Relaxed structures: C2/c SrGeO3(11-1) on Fm-3m LiCl(100)

1 cell of SrGeO3(11-1) on 6 of LiCl(100), with [1-10] along [011]; the film is strained by −0.4% and −4.7% in the plane and +2.7% along its normal. The learned potential PET-MAD placed the film on the substrate, for up to three pairs of terminations. DFT then relaxed up to 6 Å on each side of the interface, with the rest of the substrate held and the rest of the film rigid, and the same atoms of each slab alone.

The interface (48 Cl, 24 Ge, 48 Li, 72 O and 24 Sr atoms), relaxed in r2SCAN+rVV10:
216
Lattice="7.1879 0 0 0 10.7818 0 0 0 57.6" pbc="T T F"
Cl 0.003 3.591 6.558
Cl 3.597 3.591 6.558
Cl 0.003 7.185 6.558
Cl 3.597 7.185 6.558
Cl 0.003 10.779 6.558
Cl 3.597 10.779 6.558
Li 1.8 1.8 6.734
Li 5.394 1.8 6.734
Li 1.8 5.394 6.734
Li 5.394 5.394 6.734
Li 1.8 8.988 6.734
Li 5.394 8.988 6.734
Li 0.009 0.006 9.099
Li 3.603 0.006 9.099
Li 0.009 3.6 9.099
Li 3.603 3.6 9.099
Li 0.009 7.194 9.099
Li 3.603 7.194 9.099
Cl 1.797 1.794 9.165
Cl 5.391 1.794 9.165
Cl 1.797 5.388 9.165
Cl 5.391 5.388 9.165
Cl 1.797 8.982 9.165
Cl 5.391 8.982 9.165
Cl 0 0 11.684
Cl 3.594 0 11.684
Li 1.797 1.797 11.684
Li 5.391 1.797 11.684
Cl 0 3.594 11.684
Cl 3.594 3.594 11.684
Li 1.797 5.391 11.684
Li 5.391 5.391 11.684
Cl 0 7.188 11.684
Cl 3.594 7.188 11.684
Li 1.797 8.985 11.684
Li 5.391 8.985 11.684
Li 0 0 14.225
Li 3.594 0 14.225
Cl 1.797 1.797 14.225
Cl 5.391 1.797 14.225
Li 0 3.594 14.225
Li 3.594 3.594 14.225
Cl 1.797 5.391 14.225
Cl 5.391 5.391 14.225
Li 0 7.188 14.225
Li 3.594 7.188 14.225
Cl 1.797 8.985 14.225
Cl 5.391 8.985 14.225
Cl 0 0 16.766
Cl 3.594 0 16.766
Li 1.797 1.797 16.766
Li 5.391 1.797 16.766
Cl 0 3.594 16.766
Cl 3.594 3.594 16.766
Li 1.797 5.391 16.766
Li 5.391 5.391 16.766
Cl 0 7.188 16.766
Cl 3.594 7.188 16.766
Li 1.797 8.985 16.766
Li 5.391 8.985 16.766
Li 0 0 19.308
Li 3.594 0 19.308
Cl 1.797 1.797 19.308
Cl 5.391 1.797 19.308
Li 0 3.594 19.308
Li 3.594 3.594 19.308
Cl 1.797 5.391 19.308
Cl 5.391 5.391 19.308
Li 0 7.188 19.308
Li 3.594 7.188 19.308
Cl 1.797 8.985 19.308
Cl 5.391 8.985 19.308
Li 1.835 1.749 21.717
Cl 3.597 0.032 21.79
Cl 0.009 0.058 21.775
Li 1.866 9.037 21.843
Li 5.332 1.764 21.903
Cl 3.558 3.582 21.866
Cl 7.176 3.563 21.868
Li 1.76 5.399 21.934
Li 5.409 5.401 21.858
Cl 3.622 7.159 21.879
Cl 7.173 7.171 21.873
Li 5.353 9.023 21.967
Li 7.178 0.013 24.104
Cl 1.797 9.138 24.237
Li 3.538 3.545 24.256
Li 7.148 3.577 24.308
Li 3.534 7.204 24.348
Cl 5.343 1.813 24.425
Cl 1.726 5.304 24.429
Li 0.159 7.338 24.351
Cl 5.556 9.061 24.471
Cl 5.381 5.255 24.654
Cl 1.629 1.833 24.981
Li 3.915 0.059 25.262
O 3.466 7.289 26.148
Ge 2.995 8.646 27.036
O 3.352 10.326 26.964
O 1.224 8.691 27.304
Sr 0.982 0.41 27.624
Sr 4.652 5.813 27.604
O 5.769 1.263 27.89
O 6.68 6.671 28.29
O 3.772 8.199 28.636
Ge 0.251 8.14 28.672
Ge 6.035 2.499 29.013
O 5.656 4.156 29.021
O 0.665 2.536 29.184
O 6.832 9.62 29.289
Sr 4.567 10.429 29.491
Sr 0.846 5.065 29.705
O 2.299 0.473 29.914
O 3.36 5.792 29.916
O 1.303 7.581 30.036
Ge 3.094 7.482 30.117
Ge 1.649 1.916 30.564
O 5.298 1.989 30.588
O 2.342 3.332 31.201
O 3.478 8.562 31.372
Sr 4.492 4.298 31.543
Sr 0.98 9.61 31.63
O 0.596 1.401 31.923
O 7.017 5.123 31.855
Ge 5.99 1.352 32.123
O 5.638 10.476 32.077
Ge 6.716 6.359 33.001
O 7.086 8.01 33.044
O 4.926 6.338 33.181
O 5.66 2.524 33.323
Sr 4.551 8.908 33.518
Sr 1.009 3.444 33.56
O 2.065 9.901 33.809
O 3.152 4.461 33.939
O 0.257 5.79 34.547
Ge 3.883 5.854 34.567
Ge 2.433 0.265 35.007
O 2.106 1.924 35.059
O 4.223 0.18 35.171
O 3.218 7.284 35.204
Sr 4.574 2.741 35.548
Sr 0.981 8.132 35.549
O 4.921 5.301 35.928
O 5.927 8.978 35.898
O 7.038 3.557 36.037
Ge 6.713 5.216 36.089
Ge 5.264 10.411 36.532
O 1.701 10.471 36.549
O 5.993 1.025 37.156
O 7.081 6.36 37.289
Sr 0.949 2.04 37.538
Sr 4.594 7.358 37.58
O 3.483 2.957 37.773
O 4.22 9.93 37.918
O 2.066 8.254 38.057
Ge 2.43 9.905 38.096
Ge 3.147 4.136 38.961
O 3.518 5.786 39.004
O 1.357 4.115 39.141
O 2.091 0.301 39.284
Sr 4.628 1.22 39.52
Sr 0.983 6.684 39.478
O 5.684 7.677 39.769
O 6.771 2.238 39.899
Ge 0.314 3.63 40.527
O 3.876 3.567 40.507
Ge 6.052 8.823 40.967
O 5.725 10.482 41.02
O 0.654 8.738 41.131
O 6.837 5.061 41.164
Sr 1.005 0.517 41.509
Sr 4.599 5.908 41.509
O 1.352 3.077 41.888
O 2.358 6.754 41.858
O 3.47 1.334 41.998
Ge 3.144 2.993 42.049
Ge 1.695 8.187 42.492
O 5.32 8.248 42.509
O 2.424 9.583 43.117
O 3.512 4.136 43.249
Sr 1.025 5.134 43.54
Sr 4.568 10.598 43.498
O 7.102 0.734 43.733
O 0.651 7.707 43.878
O 5.685 6.03 44.017
Ge 6.049 7.681 44.056
Ge 6.775 1.904 44.941
O 7.119 3.561 44.992
O 4.979 1.857 45.121
O 5.748 8.913 45.2
Sr 4.592 4.442 45.441
Sr 1.077 9.74 45.512
O 2.097 5.481 45.691
O 3.22 10.712 45.818
O 0.256 1.252 46.483
Ge 3.914 1.338 46.464
Ge 2.46 6.547 46.961
O 3.261 2.783 47.099
O 4.247 6.446 47.069
O 2.198 8.243 47.135
Sr 4.709 8.966 47.328
Sr 1 3.6 47.663
O 4.877 0.7 47.853
O 5.918 4.474 47.864
Ge 6.694 0.738 48.051
O 7.101 9.873 48.093
O 1.764 5.882 48.455
Ge 5.265 5.94 48.481
O 6.021 7.421 48.806
O 6.911 1.966 49.19
Sr 4.57 2.932 49.336
Sr 0.93 8.127 49.428
O 4.309 5.404 49.866
O 2.285 3.675 49.995
Ge 2.501 5.368 50.108
O 1.934 6.649 51.043

The strained slab of C2/c SrGeO3(11-1) alone (24 Ge, 72 O and 24 Sr atoms), relaxed in r2SCAN+rVV10:
120
Lattice="7.1879 0 0 0 10.7818 0 0 0 38.4" pbc="T T F"
O 3.646 7.406 6.688
Ge 3.077 8.68 7.634
O 3.295 10.373 7.761
O 1.272 8.626 7.88
Sr 4.631 5.909 8.31
Sr 1.008 0.33 8.391
O 5.835 1.285 8.544
O 6.729 6.624 8.925
Ge 0.304 8.104 9.258
O 3.807 8.156 9.287
Ge 6.061 2.516 9.68
O 5.657 4.167 9.655
O 0.692 2.551 9.875
O 6.851 9.579 9.875
Sr 4.572 10.435 10.08
Sr 0.86 5.07 10.399
O 2.307 0.471 10.629
O 3.368 5.792 10.598
O 1.319 7.589 10.669
Ge 3.107 7.491 10.777
O 5.314 1.997 11.247
Ge 1.658 1.921 11.265
O 2.347 3.335 11.907
O 3.469 8.563 12.044
Sr 4.495 4.296 12.22
Sr 0.977 9.599 12.29
O 7.01 5.121 12.529
O 0.591 1.401 12.607
O 5.642 10.472 12.736
Ge 5.983 1.349 12.791
Ge 6.708 6.359 13.672
O 7.079 8.009 13.715
O 4.919 6.338 13.852
O 5.653 2.524 13.995
Sr 1.002 3.443 14.232
Sr 4.544 8.907 14.189
O 2.058 9.9 14.48
O 3.144 4.46 14.61
O 0.25 5.79 15.218
Ge 3.876 5.853 15.238
Ge 2.425 0.264 15.679
O 2.099 1.923 15.731
O 4.216 0.179 15.842
O 3.211 7.284 15.875
Sr 4.567 2.74 16.22
Sr 0.973 8.131 16.221
O 4.914 5.3 16.599
O 5.92 8.977 16.569
O 7.031 3.557 16.709
Ge 6.706 5.215 16.761
Ge 5.256 10.41 17.203
O 1.694 10.47 17.22
O 5.986 1.024 17.828
O 7.074 6.359 17.961
Sr 0.942 2.039 18.209
Sr 4.587 7.357 18.252
O 3.476 2.957 18.445
O 4.212 9.929 18.589
O 2.058 8.253 18.728
Ge 2.422 9.904 18.767
Ge 3.139 4.135 19.633
O 3.51 5.785 19.676
O 1.35 4.114 19.812
O 2.084 0.3 19.955
Sr 0.975 6.683 20.149
Sr 4.62 1.22 20.192
O 5.676 7.676 20.44
O 6.763 2.237 20.57
Ge 0.307 3.629 21.198
O 3.868 3.566 21.178
Ge 6.044 8.822 21.639
O 5.718 10.481 21.691
O 6.83 5.06 21.835
O 0.647 8.737 21.803
Sr 0.998 0.516 22.18
Sr 4.592 5.907 22.181
O 2.351 6.753 22.529
O 1.345 3.076 22.559
O 3.462 1.333 22.669
Ge 3.137 2.992 22.721
Ge 1.688 8.186 23.164
O 5.313 8.247 23.181
O 2.417 9.582 23.788
O 3.505 4.135 23.921
Sr 1.018 5.133 24.212
Sr 4.561 10.597 24.169
O 7.095 0.733 24.405
O 0.643 7.706 24.55
O 5.677 6.029 24.689
Ge 6.041 7.681 24.728
Ge 6.767 1.903 25.612
O 7.111 3.56 25.664
O 4.971 1.857 25.792
O 5.74 8.912 25.872
Sr 4.585 4.441 26.113
Sr 1.07 9.739 26.183
O 2.09 5.48 26.363
O 3.213 10.712 26.49
Ge 3.907 1.337 27.135
O 0.248 1.251 27.155
Ge 2.453 6.546 27.633
O 4.24 6.445 27.74
O 3.254 2.782 27.771
O 2.191 8.242 27.807
Sr 4.702 8.965 27.999
Sr 0.993 3.599 28.334
O 4.869 0.699 28.525
O 5.911 4.473 28.535
Ge 6.687 0.737 28.722
O 7.094 9.872 28.765
O 1.757 5.881 29.127
Ge 5.258 5.939 29.152
O 6.014 7.42 29.477
O 6.904 1.965 29.862
Sr 4.562 2.931 30.008
Sr 0.923 8.126 30.099
O 4.301 5.403 30.538
O 2.277 3.674 30.666
Ge 2.494 5.367 30.78
O 1.927 6.648 31.715
